Relaxed structures from a DFT study of these cases:
- bis(cyclopentadienyl)dihydridomolybdenum adsorbed on a full inhibitor layer of acetic acid (bound by AcOH + OH* → C2H3O2* + H2O; 5.4 per nm²) on amorphous Al2O3 with 7.2 OH per nm²
- the reaction [C2H3O2]* + MoCp2H2 → H* + [C2H3O2]MoH(C5H5)2* (MoCp2H2 = bis(cyclopentadienyl)dihydridomolybdenum) at a full inhibitor layer of acetic acid (bound by AcOH + OH* → C2H3O2* + H2O; 5.4 per nm²) on amorphous Al2O3 with 7.2 OH per nm²
- the reaction O-H* + MoCp2H2 → O-MoH2(C5H5)* + CpH (MoCp2H2 = bis(cyclopentadienyl)dihydridomolybdenum) at a full inhibitor layer of acetic acid (bound by AcOH + OH* → C2H3O2* + H2O; 5.4 per nm²) on amorphous Al2O3 with 7.2 OH per nm²
- bis(cyclopentadienyl)dihydridomolybdenum adsorbed on a full inhibitor layer of acetic acid (bound by AcOH + OH* → C2H3O2* + H2O; 5.4 per nm²), less one molecule per cell, on amorphous Al2O3 with 7.2 OH per nm²
- the reaction [C2H3O2]* + MoCp2H2 → H* + [C2H3O2]MoH(C5H5)2* (MoCp2H2 = bis(cyclopentadienyl)dihydridomolybdenum) at a full inhibitor layer of acetic acid (bound by AcOH + OH* → C2H3O2* + H2O; 5.4 per nm²), less one molecule per cell, on amorphous Al2O3 with 7.2 OH per nm²
- the reaction O-H* + MoCp2H2 → O-MoH2(C5H5)* + CpH (MoCp2H2 = bis(cyclopentadienyl)dihydridomolybdenum) at a full inhibitor layer of acetic acid (bound by AcOH + OH* → C2H3O2* + H2O; 5.4 per nm²), less one molecule per cell, on amorphous Al2O3 with 7.2 OH per nm²

They can include metastable forms and reference structures, such as a clean host or a free molecule. Learned potentials proposed many of the starting structures, and made any amorphous part.

A slab (Al36C10H24O66), relaxed in r2SCAN+rVV10 with the first 52 atoms held:
136
Lattice="10.3634 0 0 -0.0736 10.699 0 0 0 27.5" pbc="T T F"
H 0.559 4.656 6
H 9.607 0.713 6.199
H 5.632 10.403 6.731
O 0.467 5.129 6.829
O 9.748 10.666 6.761
H 9.216 6.821 7.071
O 5.081 10.394 7.52
H 5.85 3.325 7.611
H 1.074 0.032 7.696
O 8.667 6.339 7.703
O 9.895 2.857 7.856
O 7.309 9.059 7.923
O 7.394 1.112 8.008
O 5.21 2.731 8.013
O 2.407 3.369 8.13
Al 9.449 4.684 8.081
Al 1.776 5.05 8.104
O 2.843 6.349 8.106
Al 8.641 10.293 8.097
O 1.708 0.529 8.281
Al 1.059 2.227 8.485
Al 5.694 1.061 8.626
O 7.882 4.029 8.639
O 9.609 8.793 8.656
Al 8.473 2.212 8.85
Al 5.698 9.097 8.78
Al 8.071 7.672 8.858
O 3.776 9.044 9.201
Al 3.864 3.176 9.336
O 0.419 4.942 9.326
O 9.387 0.712 9.424
Al 3.141 7.388 9.432
O 4.031 1.361 9.509
O 6.329 7.542 9.528
Al 2.936 10.63 9.5
O 5.972 10.427 9.972
Al 6.879 4.149 10.114
O 0.801 2.328 10.245
O 5.134 4.168 10.174
Al 10.305 8.272 10.16
O 1.593 7.613 10.329
O 9.011 7.104 10.36
O 7.605 2.534 10.503
O 2.728 4.054 10.619
Al 0.226 0.58 10.739
O 4.096 6.629 10.674
Al 0.954 4.024 10.781
O 1.936 10.629 10.955
O 7.274 5.504 11.122
Al 5.875 6.843 11.183
O 9.971 9.604 11.252
Al 4.009 4.947 11.604
Al 5.889 10.165 11.634
Al 8.895 5.913 11.697
O 10.037 4.505 11.932
Al 8.058 1.856 12.094
Al 1.968 7.294 12.098
O 6.372 8.491 12.135
O 9.746 1.274 12.274
O 2.434 5.658 12.546
O 4.4 10.583 12.503
O 6.834 0.675 12.556
O 5.271 5.952 12.624
O 0.281 7.449 12.717
Al 2.557 10.388 12.672
O 4.539 3.625 12.782
Al 10.039 9.109 12.921
O 2.865 8.523 13.036
O 2.334 1.429 13.22
O 7.723 3.194 13.21
O 8.561 5.885 13.451
O 0.883 10.176 13.556
Al 3.513 2.576 13.747
Al 0.462 1.176 13.801
Al 6.068 3.447 13.767
Al 9.468 4.265 13.799
Al 6.906 8.56 13.86
O 8.683 8.554 13.93
Al 5.402 0.37 14.003
O 0.241 2.882 14.327
Al 2.112 5.398 14.269
Al 5.103 6.117 14.319
O 5.105 2.03 14.491
Al 9.657 6.934 14.459
H 1.53 3.323 14.624
O 0.409 5.493 14.595
O 2.522 3.718 14.68
O 5.499 7.795 14.668
Al 3.624 8.313 14.694
O 6.667 10.118 14.711
O 3.436 6.418 14.871
O 6.108 4.809 14.98
O 4.005 10.125 14.961
O 9.42 0.903 15.176
O 0.476 7.986 15.444
O 8.71 3.902 15.521
H 3.312 10.611 15.458
Al 8.023 0.036 15.718
O 1.941 1.002 15.832
O 8.392 6.653 15.874
Al 9.719 2.522 15.974
Al 7.56 5.072 16.043
O 2.508 8.47 16.159
C 1.303 8.139 16.38
O 7.016 1.235 16.674
H 8.569 7.065 16.742
C 1.892 1.836 16.76
O 0.865 2.572 16.981
O 8.271 9.544 16.966
H 5.72 10.003 17.358
H 3.847 1.318 17.483
H 3.462 3.055 17.47
H 5.509 8.249 17.499
O 8.767 2.221 17.602
C 7.581 1.827 17.66
C 3.067 2.055 17.666
O 6.863 4.996 17.67
C 0.867 7.941 17.789
C 7.522 8.819 17.764
H 0.435 6.941 17.898
C 6.048 9.115 17.891
H 0.055 8.635 18.013
O 8.006 7.877 18.374
O 8.941 5.11 18.471
H 1.694 8.071 18.481
H 2.743 2.029 18.706
H 5.958 2.699 18.671
C 7.74 5.129 18.664
C 6.781 2.021 18.901
H 5.799 9.186 18.951
H 6.347 1.068 19.208
H 7.394 2.44 19.693
C 7.121 5.334 20.015
H 6.159 4.83 20.101
H 6.957 6.409 20.117
H 7.807 5.014 20.795

A slab (Al36C10H24O66), relaxed in r2SCAN+rVV10 with the first 52 atoms held:
136
Lattice="10.3634 0 0 -0.0736 10.699 0 0 0 27.5" pbc="T T F"
H 0.559 4.656 6
H 9.607 0.713 6.199
H 5.632 10.403 6.731
O 0.467 5.129 6.829
O 9.748 10.666 6.761
H 9.216 6.821 7.071
O 5.081 10.394 7.52
H 5.85 3.325 7.611
H 1.074 0.032 7.696
O 8.667 6.339 7.703
O 9.895 2.857 7.856
O 7.309 9.059 7.923
O 7.394 1.112 8.008
O 5.21 2.731 8.013
O 2.407 3.369 8.13
Al 9.449 4.684 8.081
Al 1.776 5.05 8.104
O 2.843 6.349 8.106
Al 8.641 10.293 8.097
O 1.708 0.529 8.281
Al 1.059 2.227 8.485
Al 5.694 1.061 8.626
O 7.882 4.029 8.639
O 9.609 8.793 8.656
Al 8.473 2.212 8.85
Al 5.698 9.097 8.78
Al 8.071 7.672 8.858
O 3.776 9.044 9.201
Al 3.864 3.176 9.336
O 0.419 4.942 9.326
O 9.387 0.712 9.424
Al 3.141 7.388 9.432
O 4.031 1.361 9.509
O 6.329 7.542 9.528
Al 2.936 10.63 9.5
O 5.972 10.427 9.972
Al 6.879 4.149 10.114
O 0.801 2.328 10.245
O 5.134 4.168 10.174
Al 10.305 8.272 10.16
O 1.593 7.613 10.329
O 9.011 7.104 10.36
O 7.605 2.534 10.503
O 2.728 4.054 10.619
Al 0.226 0.58 10.739
O 4.096 6.629 10.674
Al 0.954 4.024 10.781
O 1.936 10.629 10.955
O 7.274 5.504 11.122
Al 5.875 6.843 11.183
O 9.971 9.604 11.252
Al 4.009 4.947 11.604
Al 5.885 10.176 11.638
Al 8.896 5.902 11.678
O 10.041 4.503 11.928
Al 8.073 1.852 12.104
Al 1.973 7.304 12.101
O 6.366 8.497 12.133
O 9.757 1.265 12.295
O 2.434 5.661 12.545
O 4.408 10.599 12.52
O 6.84 0.674 12.569
O 5.272 5.946 12.613
O 0.294 7.469 12.731
Al 2.559 10.402 12.673
O 4.528 3.628 12.796
Al 10.039 9.13 12.921
O 2.876 8.532 13.033
O 2.341 1.438 13.227
O 7.723 3.2 13.215
O 8.568 5.895 13.421
O 0.889 10.179 13.562
Al 3.515 2.576 13.766
Al 6.068 3.455 13.762
Al 9.459 4.279 13.797
Al 0.477 1.172 13.876
Al 6.903 8.572 13.854
O 8.683 8.568 13.926
Al 5.434 0.377 14.022
Al 2.106 5.393 14.262
Al 5.086 6.126 14.299
O 0.18 2.882 14.355
Al 9.659 6.945 14.425
O 5.119 2.039 14.512
O 0.408 5.506 14.592
H 1.532 3.321 14.683
O 2.507 3.712 14.705
O 5.492 7.796 14.655
Al 3.635 8.327 14.688
O 6.678 10.109 14.744
O 3.426 6.42 14.866
O 6.081 4.821 14.967
O 4.012 10.133 14.969
O 9.327 0.895 15.22
H 3.292 10.595 15.44
O 8.689 4.002 15.524
O 0.47 7.998 15.45
O 1.741 0.965 15.728
O 8.371 6.699 15.826
Al 7.973 10.589 15.83
Al 9.588 2.534 15.962
Al 7.511 5.152 16.028
O 2.513 8.468 16.146
H 8.229 7.503 16.37
C 1.33 8.061 16.361
C 1.64 1.612 16.797
O 8.229 9.141 16.868
O 7.069 0.879 17
O 0.712 2.463 17.017
H 4.701 3.894 17.228
H 4.249 5.587 17.206
H 3.544 0.944 17.542
O 8.575 2.415 17.545
O 6.964 5.175 17.67
C 7.548 1.755 17.805
H 0.11 7.034 17.783
C 0.989 7.674 17.763
C 2.616 1.38 17.909
C 4.599 4.781 17.857
C 8.604 9.329 18.134
H 1.84 7.178 18.227
H 0.783 8.583 18.334
H 2.804 2.306 18.448
C 5.918 5.166 18.485
O 9.23 10.318 18.47
H 2.151 0.681 18.61
H 3.858 4.616 18.636
H 8.185 7.263 18.653
H 5.775 1.844 18.988
C 6.851 1.965 19.104
C 8.148 8.264 19.084
H 7.096 8.448 19.321
H 7.1 2.933 19.53
O 6.022 5.451 19.655
H 7.204 1.182 19.781
H 8.722 8.306 20.006

A slab (Al36C10H24O66), relaxed in r2SCAN+rVV10 with the first 52 atoms held:
136
Lattice="10.3634 0 0 -0.0736 10.699 0 0 0 27.5" pbc="T T F"
H 0.559 4.656 6
H 9.607 0.713 6.199
H 5.632 10.403 6.731
O 0.467 5.129 6.829
O 9.748 10.666 6.761
H 9.216 6.821 7.071
O 5.081 10.394 7.52
H 5.85 3.325 7.611
H 1.074 0.032 7.696
O 8.667 6.339 7.703
O 9.895 2.857 7.856
O 7.309 9.059 7.923
O 7.394 1.112 8.008
O 5.21 2.731 8.013
O 2.407 3.369 8.13
Al 9.449 4.684 8.081
Al 1.776 5.05 8.104
O 2.843 6.349 8.106
Al 8.641 10.293 8.097
O 1.708 0.529 8.281
Al 1.059 2.227 8.485
Al 5.694 1.061 8.626
O 7.882 4.029 8.639
O 9.609 8.793 8.656
Al 8.473 2.212 8.85
Al 5.698 9.097 8.78
Al 8.071 7.672 8.858
O 3.776 9.044 9.201
Al 3.864 3.176 9.336
O 0.419 4.942 9.326
O 9.387 0.712 9.424
Al 3.141 7.388 9.432
O 4.031 1.361 9.509
O 6.329 7.542 9.528
Al 2.936 10.63 9.5
O 5.972 10.427 9.972
Al 6.879 4.149 10.114
O 0.801 2.328 10.245
O 5.134 4.168 10.174
Al 10.305 8.272 10.16
O 1.593 7.613 10.329
O 9.011 7.104 10.36
O 7.605 2.534 10.503
O 2.728 4.054 10.619
Al 0.226 0.58 10.739
O 4.096 6.629 10.674
Al 0.954 4.024 10.781
O 1.936 10.629 10.955
O 7.274 5.504 11.122
Al 5.875 6.843 11.183
O 9.971 9.604 11.252
Al 4.009 4.947 11.604
Al 5.884 10.176 11.638
Al 8.896 5.903 11.678
O 10.04 4.503 11.928
Al 8.07 1.853 12.104
Al 1.973 7.305 12.099
O 6.365 8.498 12.135
O 9.754 1.265 12.294
O 2.433 5.662 12.541
O 4.408 10.601 12.522
O 6.839 0.673 12.57
O 5.272 5.947 12.616
O 0.294 7.468 12.729
Al 2.559 10.403 12.673
O 4.531 3.627 12.791
Al 10.041 9.129 12.921
O 2.875 8.535 13.031
O 2.337 1.439 13.219
O 7.721 3.199 13.215
O 8.567 5.893 13.421
O 0.889 10.18 13.564
Al 3.513 2.574 13.758
Al 6.066 3.456 13.763
Al 9.459 4.278 13.797
Al 0.473 1.172 13.87
Al 6.904 8.576 13.858
O 8.684 8.565 13.924
Al 5.436 0.378 14.024
O 0.188 2.883 14.348
Al 2.105 5.397 14.259
Al 5.086 6.128 14.303
Al 9.656 6.944 14.425
O 5.116 2.04 14.512
O 0.406 5.506 14.592
H 1.526 3.325 14.662
O 2.507 3.715 14.693
O 5.492 7.799 14.659
Al 3.632 8.331 14.687
O 6.686 10.115 14.749
O 3.422 6.427 14.86
O 6.079 4.82 14.973
O 4.014 10.134 14.969
O 9.344 0.896 15.223
O 0.472 7.998 15.443
O 8.693 3.994 15.524
H 3.307 10.602 15.454
O 1.777 0.997 15.733
O 8.366 6.696 15.828
Al 7.983 10.596 15.834
Al 9.61 2.536 15.968
Al 7.515 5.144 16.031
O 2.51 8.472 16.148
H 8.223 7.505 16.365
C 1.326 8.063 16.358
C 1.725 1.724 16.754
O 8.235 9.142 16.866
O 7.091 0.896 17.004
O 0.758 2.522 16.997
H 3.801 1.785 17.224
H 4.467 4.529 17.162
H 4.49 6.271 17.381
O 8.624 2.402 17.558
C 2.848 1.669 17.745
O 6.989 5.116 17.679
C 7.585 1.759 17.816
H 0.053 7.109 17.787
C 0.985 7.667 17.757
C 4.606 5.317 17.905
C 8.59 9.312 18.142
H 2.853 0.68 18.209
H 1.799 7.073 18.171
H 0.891 8.568 18.368
H 2.737 2.429 18.514
C 5.979 5.246 18.528
O 9.201 10.298 18.506
H 8.221 7.229 18.627
H 3.846 5.248 18.679
H 5.827 1.799 19.021
C 6.897 1.974 19.117
C 8.13 8.223 19.065
H 7.065 8.373 19.264
H 7.107 2.964 19.512
O 6.156 5.313 19.722
H 7.299 1.23 19.81
H 8.669 8.272 20.007

A slab (Al36C20H36MoO66), relaxed in r2SCAN+rVV10 with the first 52 atoms held:
159
Lattice="10.3634 0 0 -0.0736 10.699 0 0 0 30" pbc="T T F"
H 0.559 4.656 6
H 9.607 0.713 6.199
H 5.632 10.403 6.731
O 0.467 5.129 6.829
O 9.748 10.666 6.761
H 9.216 6.821 7.071
O 5.081 10.394 7.52
H 5.85 3.325 7.611
H 1.074 0.032 7.696
O 8.667 6.339 7.703
O 9.895 2.857 7.856
O 7.309 9.059 7.923
O 7.394 1.112 8.008
O 5.21 2.731 8.013
O 2.407 3.369 8.13
Al 9.449 4.684 8.081
Al 1.776 5.05 8.104
O 2.843 6.349 8.106
Al 8.641 10.293 8.097
O 1.708 0.529 8.281
Al 1.059 2.227 8.485
Al 5.694 1.061 8.626
O 7.882 4.029 8.639
O 9.609 8.793 8.656
Al 8.473 2.212 8.85
Al 5.698 9.097 8.78
Al 8.071 7.672 8.858
O 3.776 9.044 9.201
Al 3.864 3.176 9.336
O 0.419 4.942 9.326
O 9.387 0.712 9.424
Al 3.141 7.388 9.432
O 4.031 1.361 9.509
O 6.329 7.542 9.528
Al 2.936 10.63 9.5
O 5.972 10.427 9.972
Al 6.879 4.149 10.114
O 0.801 2.328 10.245
O 5.134 4.168 10.174
Al 10.305 8.272 10.16
O 1.593 7.613 10.329
O 9.011 7.104 10.36
O 7.605 2.534 10.503
O 2.728 4.054 10.619
Al 0.226 0.58 10.739
O 4.096 6.629 10.674
Al 0.954 4.024 10.781
O 1.936 10.629 10.955
O 7.274 5.504 11.122
Al 5.875 6.843 11.183
O 9.971 9.604 11.252
Al 4.009 4.947 11.604
Al 5.906 10.183 11.64
Al 8.883 5.888 11.685
O 10.034 4.52 11.934
Al 8.096 1.863 12.106
Al 2.042 7.308 12.077
O 6.386 8.489 12.113
O 9.775 1.261 12.292
O 2.45 5.663 12.544
O 4.425 10.593 12.523
O 6.858 0.691 12.552
O 5.276 5.948 12.618
O 0.364 7.518 12.721
Al 2.575 10.402 12.666
O 4.536 3.623 12.783
Al 10.038 9.179 12.918
O 2.92 8.53 13.016
O 2.35 1.437 13.198
O 7.744 3.223 13.213
O 8.595 5.942 13.479
O 0.915 10.173 13.56
Al 3.528 2.56 13.752
Al 6.07 3.442 13.755
Al 6.919 8.53 13.831
Al 0.502 1.174 13.896
Al 9.395 4.267 13.876
O 8.712 8.518 13.921
Al 5.442 0.355 14.031
Al 9.861 6.965 14.24
Al 2.148 5.364 14.26
Al 5.133 6.102 14.322
O 0.176 2.895 14.375
O 5.127 2.019 14.487
O 0.441 5.488 14.579
O 5.516 7.778 14.646
H 1.516 3.31 14.669
O 2.509 3.685 14.686
Al 3.656 8.305 14.678
O 6.705 10.072 14.676
O 3.457 6.397 14.877
O 6.101 4.789 14.963
O 4.043 10.102 14.991
O 9.336 0.882 15.123
H 3.306 10.559 15.44
O 0.323 7.904 15.549
O 8.633 3.935 15.598
O 1.727 0.928 15.655
Al 8.036 10.508 15.73
Al 9.594 2.471 15.978
O 2.409 8.47 16.015
Al 7.213 4.569 16.411
C 1.286 7.997 16.359
C 1.582 1.448 16.791
O 8.379 9.144 16.789
O 7.09 0.731 16.928
O 0.72 2.358 17.027
H 3.513 3.196 17.08
O 6.001 3.512 17.227
H 3.491 4.934 17.3
O 8.623 2.196 17.544
H 3.486 0.914 17.612
O 7.517 5.791 17.578
H 4.128 7.341 17.594
C 7.616 1.496 17.804
C 3.738 3.984 17.789
H 1.73 6.599 17.845
C 1.13 7.511 17.753
H 5.226 9.775 17.768
C 2.439 0.969 17.914
C 9.007 9.493 17.9
O 9.962 10.261 17.896
H 0.1 7.254 17.985
C 5.2 4.041 18.111
H 2.038 10.654 18.149
H 5.705 7.199 18.312
C 4.721 7.664 18.461
H 1.543 8.229 18.46
C 4.808 9.151 18.547
H 3.127 3.906 18.685
H 2.323 1.591 18.796
H 8.659 3.998 19.093
O 5.587 4.62 19.127
H 9.401 6.005 19.109
H 8.616 7.818 19.137
C 8.448 8.909 19.146
H 6.044 1.129 19.189
C 7.058 1.518 19.178
H 7.367 9.063 19.189
Mo 7.857 5.41 19.422
H 7.123 2.536 19.561
C 4.307 9.546 19.737
H 7.69 0.879 19.8
C 4.084 7.269 19.753
H 3.874 6.247 20.028
H 8.94 9.336 20.018
H 4.234 10.563 20.1
C 3.856 8.378 20.485
H 9.223 3.34 21.285
C 8.668 4.262 21.348
C 9.222 5.555 21.342
H 10.271 5.791 21.285
H 6.554 3.561 21.383
C 7.257 4.377 21.37
C 6.925 5.769 21.393
H 5.934 6.191 21.431
C 8.157 6.5 21.361
H 8.261 7.571 21.415
H 3.413 8.414 21.472

A slab (Al36C15H30MoO66), relaxed in r2SCAN+rVV10 with the first 52 atoms held:
148
Lattice="10.3634 0 0 -0.0736 10.699 0 0 0 30" pbc="T T F"
H 0.559 4.656 6
H 9.607 0.713 6.199
H 5.632 10.403 6.731
O 0.467 5.129 6.829
O 9.748 10.666 6.761
H 9.216 6.821 7.071
O 5.081 10.394 7.52
H 5.85 3.325 7.611
H 1.074 0.032 7.696
O 8.667 6.339 7.703
O 9.895 2.857 7.856
O 7.309 9.059 7.923
O 7.394 1.112 8.008
O 5.21 2.731 8.013
O 2.407 3.369 8.13
Al 9.449 4.684 8.081
Al 1.776 5.05 8.104
O 2.843 6.349 8.106
Al 8.641 10.293 8.097
O 1.708 0.529 8.281
Al 1.059 2.227 8.485
Al 5.694 1.061 8.626
O 7.882 4.029 8.639
O 9.609 8.793 8.656
Al 8.473 2.212 8.85
Al 5.698 9.097 8.78
Al 8.071 7.672 8.858
O 3.776 9.044 9.201
Al 3.864 3.176 9.336
O 0.419 4.942 9.326
O 9.387 0.712 9.424
Al 3.141 7.388 9.432
O 4.031 1.361 9.509
O 6.329 7.542 9.528
Al 2.936 10.63 9.5
O 5.972 10.427 9.972
Al 6.879 4.149 10.114
O 0.801 2.328 10.245
O 5.134 4.168 10.174
Al 10.305 8.272 10.16
O 1.593 7.613 10.329
O 9.011 7.104 10.36
O 7.605 2.534 10.503
O 2.728 4.054 10.619
Al 0.226 0.58 10.739
O 4.096 6.629 10.674
Al 0.954 4.024 10.781
O 1.936 10.629 10.955
O 7.274 5.504 11.122
Al 5.875 6.843 11.183
O 9.971 9.604 11.252
Al 4.009 4.947 11.604
Al 5.884 10.15 11.625
Al 8.921 5.978 11.767
O 10.033 4.515 11.96
Al 8.051 1.845 12.076
Al 1.935 7.254 12.074
O 6.376 8.478 12.129
O 9.74 1.277 12.262
O 6.817 0.672 12.545
O 4.387 10.549 12.483
O 2.42 5.638 12.57
O 5.257 5.945 12.616
O 0.227 7.378 12.569
Al 2.541 10.347 12.66
O 4.522 3.604 12.766
Al 10.024 9.004 12.922
O 2.834 8.484 13.025
O 2.32 1.39 13.227
O 7.709 3.177 13.185
O 0.854 10.125 13.545
O 8.531 5.881 13.551
Al 3.491 2.563 13.734
Al 6.054 3.419 13.73
Al 0.456 1.145 13.753
Al 9.45 4.251 13.795
Al 6.887 8.519 13.849
Al 5.39 0.354 13.973
O 8.661 8.485 14.008
O 0.246 2.856 14.316
Al 2.071 5.403 14.297
Al 5.094 6.077 14.309
O 5.085 2.007 14.477
H 1.518 3.305 14.611
O 2.507 3.71 14.676
O 0.368 5.502 14.674
O 5.492 7.756 14.664
Al 3.621 8.269 14.657
O 6.653 10.091 14.667
Al 9.478 6.849 14.819
O 6.103 4.773 14.931
O 3.436 6.388 14.891
O 4.025 10.084 14.933
O 9.461 0.849 15.153
H 3.349 10.57 15.449
O 8.665 3.78 15.485
O 0.364 8.049 15.526
Al 7.979 10.664 15.62
O 2.005 0.982 15.836
Al 9.74 2.467 15.942
Al 7.518 4.921 16.076
O 2.464 8.516 16.054
O 8.336 6.475 16.26
C 1.22 8.549 16.296
O 7.091 1.123 16.677
C 1.932 1.807 16.762
O 8.328 9.445 16.832
O 0.889 2.528 16.976
H 5.826 8.224 17.114
H 3.837 2.631 17.152
H 0.37 10.217 17.232
H 0.115 6.464 17.423
O 6.462 4.361 17.455
C 0.824 9.273 17.538
H 5.805 9.939 17.461
O 8.827 2.137 17.609
H 9.188 4.704 17.625
C 7.661 1.685 17.673
C 3.103 2.011 17.677
C 7.677 8.897 17.797
C 6.18 8.982 17.82
H 3.577 1.05 17.884
H 0.067 8.714 18.078
H 1.703 9.472 18.147
H 4.044 5 18.307
C 6.157 5.152 18.422
Mo 9.126 6.196 18.362
H 2.808 2.506 18.6
O 8.275 8.266 18.678
H 5.85 1.798 18.778
O 6.894 6.073 18.807
H 5.806 8.738 18.811
H 0.449 3.765 18.856
H 1.787 6.085 18.879
C 6.918 1.718 18.966
C 4.823 4.933 19.069
C 0.135 4.669 19.351
C 0.842 5.896 19.362
H 7.103 0.769 19.479
H 4.777 3.922 19.479
H 7.271 2.528 19.596
H 4.649 5.661 19.856
C 9.277 4.853 20.077
C 0.079 6.846 20.079
H 0.33 7.887 20.202
H 8.551 4.086 20.285
C 9.249 6.214 20.546
H 8.457 6.687 21.102

A slab (Al36C20H36MoO66), relaxed in r2SCAN+rVV10 with the first 52 atoms held:
159
Lattice="10.3634 0 0 -0.0736 10.699 0 0 0 30" pbc="T T F"
H 0.559 4.656 6
H 9.607 0.713 6.199
H 5.632 10.403 6.731
O 0.467 5.129 6.829
O 9.748 10.666 6.761
H 9.216 6.821 7.071
O 5.081 10.394 7.52
H 5.85 3.325 7.611
H 1.074 0.032 7.696
O 8.667 6.339 7.703
O 9.895 2.857 7.856
O 7.309 9.059 7.923
O 7.394 1.112 8.008
O 5.21 2.731 8.013
O 2.407 3.369 8.13
Al 9.449 4.684 8.081
Al 1.776 5.05 8.104
O 2.843 6.349 8.106
Al 8.641 10.293 8.097
O 1.708 0.529 8.281
Al 1.059 2.227 8.485
Al 5.694 1.061 8.626
O 7.882 4.029 8.639
O 9.609 8.793 8.656
Al 8.473 2.212 8.85
Al 5.698 9.097 8.78
Al 8.071 7.672 8.858
O 3.776 9.044 9.201
Al 3.864 3.176 9.336
O 0.419 4.942 9.326
O 9.387 0.712 9.424
Al 3.141 7.388 9.432
O 4.031 1.361 9.509
O 6.329 7.542 9.528
Al 2.936 10.63 9.5
O 5.972 10.427 9.972
Al 6.879 4.149 10.114
O 0.801 2.328 10.245
O 5.134 4.168 10.174
Al 10.305 8.272 10.16
O 1.593 7.613 10.329
O 9.011 7.104 10.36
O 7.605 2.534 10.503
O 2.728 4.054 10.619
Al 0.226 0.58 10.739
O 4.096 6.629 10.674
Al 0.954 4.024 10.781
O 1.936 10.629 10.955
O 7.274 5.504 11.122
Al 5.875 6.843 11.183
O 9.971 9.604 11.252
Al 4.009 4.947 11.604
Al 5.881 10.167 11.629
Al 8.887 5.9 11.671
O 10.037 4.523 11.91
Al 8.052 1.879 12.092
Al 2.014 7.311 12.126
O 6.375 8.5 12.134
O 9.723 1.27 12.238
O 4.418 10.657 12.491
O 6.861 0.662 12.558
O 2.435 5.637 12.559
O 5.275 5.932 12.612
Al 2.583 10.431 12.716
O 4.519 3.6 12.765
O 0.367 7.515 12.821
Al 10.069 9.153 12.932
O 2.914 8.568 13.035
O 7.709 3.224 13.191
O 2.332 1.47 13.363
O 8.603 5.938 13.418
O 0.883 10.249 13.566
Al 0.42 1.259 13.729
Al 6.065 3.495 13.736
Al 3.562 2.586 13.837
Al 9.483 4.318 13.788
Al 6.941 8.571 13.854
O 8.717 8.596 13.939
Al 5.528 0.427 13.968
O 0.109 2.901 14.251
Al 2.128 5.359 14.289
Al 5.079 6.13 14.304
O 5.195 2.065 14.509
Al 9.702 6.971 14.454
O 0.43 5.508 14.602
O 5.557 7.782 14.653
Al 3.699 8.34 14.701
O 6.748 10.127 14.74
O 3.425 6.446 14.84
O 4.07 10.24 14.843
O 2.84 3.818 14.893
O 6.081 4.83 14.957
O 9.49 0.89 15.269
O 8.695 4.034 15.532
O 0.324 8.002 15.685
O 8.298 6.718 15.824
H 3.916 10.344 15.788
Al 8.063 10.619 15.793
Al 9.687 2.601 15.903
H 2.813 3.711 15.908
Al 7.486 5.15 16.021
H 3.127 8.533 16.152
H 8.193 7.516 16.375
O 0.846 2.766 16.823
H 2.017 0.434 16.879
O 7.12 0.983 16.873
C 0.786 7.788 16.852
O 8.296 9.226 16.926
H 10.211 5.869 17.125
H 1.596 5.854 17.15
O 8.711 2.388 17.531
O 2.699 3.752 17.469
C 0.72 6.423 17.46
O 1.291 8.732 17.509
O 6.696 5.095 17.605
H 3.424 6.522 17.604
H 5.321 8.348 17.564
H 4.564 0.719 17.699
C 7.649 1.769 17.738
C 1.545 3.359 17.721
C 2.362 0.497 17.899
C 8.575 9.359 18.211
C 3.685 0.618 18.324
H 8.771 7.209 18.412
C 4.736 8.074 18.43
H 0.729 6.504 18.544
C 3.735 7.096 18.462
O 8.791 10.439 18.737
H 5.981 2.492 18.815
C 7.181 5.066 18.825
H 0.457 0.201 19.038
C 6.913 1.96 19.02
H 0.089 4.245 18.989
C 8.56 8.091 19.006
Mo 2.744 9.197 19.047
C 1.529 0.323 19.052
C 0.934 3.559 19.073
O 8.371 5.041 19.088
H 6.668 0.98 19.424
H 0.513 2.62 19.428
H 7.563 7.965 19.437
H 5.185 4.677 19.558
H 7.518 2.521 19.725
C 4.819 8.646 19.74
C 3.693 0.528 19.753
H 1.672 3.94 19.775
C 3.157 7.064 19.759
H 9.274 8.167 19.824
C 6.127 5.101 19.903
H 1.45 8.718 19.991
H 5.543 9.384 20.046
H 2.384 6.393 20.093
C 2.362 0.373 20.214
H 5.939 6.146 20.161
H 4.565 0.607 20.381
C 3.84 8.027 20.582
H 6.49 4.596 20.795
H 2.034 0.351 21.24
H 3.708 8.169 21.642
